Relaxed point defects in Zr4GaC2 (Cmcm)

Each is one defect in a periodic cell, named by the atoms that it adds and removes. Nearby atoms may have rearranged, and its site needn't be the most stable one. Unless it was free, the lattice is the bulk crystal's, which may come from another functional.

F in place of one C atom (C19FGa10Zr40), relaxed in PBEsol:
70
Lattice="-8.4762 -5.6315 0 16.9524 0 0 0 0 11.76" pbc="T T T"
Zr -5.099 -5.629 0.001
Zr 5.099 -5.629 0.001
Zr 0 -0.011 0.026
C -1.697 -1.53 0.712
C 1.697 -1.53 0.712
C 5.104 -1.515 0.711
C 11.848 -1.515 0.711
F 8.476 -1.539 0.805
Zr 0 -2.962 1.245
Zr -3.398 -2.946 1.25
Zr 3.398 -2.946 1.25
Zr 6.716 -3.016 1.258
Zr 10.236 -3.016 1.258
Ga -5.071 -4.403 2.948
Ga -1.686 -4.395 2.926
Ga 1.686 -4.395 2.926
Ga 5.071 -4.403 2.948
Ga 8.476 -4.384 2.921
Zr 1.695 -0.858 2.931
Zr 5.103 -0.865 2.942
Zr 11.85 -0.865 2.942
Zr 15.258 -0.858 2.931
Zr 8.476 -0.875 3.069
Zr -3.385 -2.952 4.621
Zr 0 -2.962 4.622
Zr 3.385 -2.952 4.621
Zr 6.779 -2.962 4.627
Zr 10.173 -2.962 4.627
C -1.694 -1.531 5.163
C 1.694 -1.531 5.163
C 5.084 -1.534 5.168
C 8.476 -1.527 5.183
C 11.869 -1.534 5.168
Zr -5.082 -5.629 5.876
Zr 5.082 -5.629 5.876
Zr 8.476 -5.63 5.874
Zr 6.784 0 5.895
Zr 10.168 0 5.895
C -3.392 -4.097 6.584
C 0 -4.093 6.599
C 3.392 -4.097 6.584
C 6.781 -4.106 6.595
C 10.171 -4.106 6.595
Zr -1.695 -2.671 7.128
Zr 1.695 -2.671 7.128
Zr 5.089 -2.675 7.13
Zr 8.476 -2.68 7.149
Zr 11.864 -2.675 7.13
Zr -6.79 -4.773 8.824
Zr -3.391 -4.763 8.806
Zr 0 -4.764 8.827
Zr 3.391 -4.763 8.806
Zr 6.79 -4.773 8.824
Ga 0 -1.242 8.817
Ga 3.392 -1.238 8.814
Ga 6.783 -1.234 8.828
Ga 10.17 -1.234 8.828
Ga 13.56 -1.238 8.814
Zr 8.476 -2.756 10.463
Zr -1.69 -2.652 10.505
Zr 1.69 -2.652 10.505
Zr 5.079 -2.671 10.502
Zr 11.874 -2.671 10.502
C -3.399 -4.104 11.04
C 3.399 -4.104 11.04
C 6.783 -4.102 11.049
C 10.169 -4.102 11.049
C 0 -4.142 11.062
Zr -1.816 -5.549 11.692
Zr 1.816 -5.549 11.692
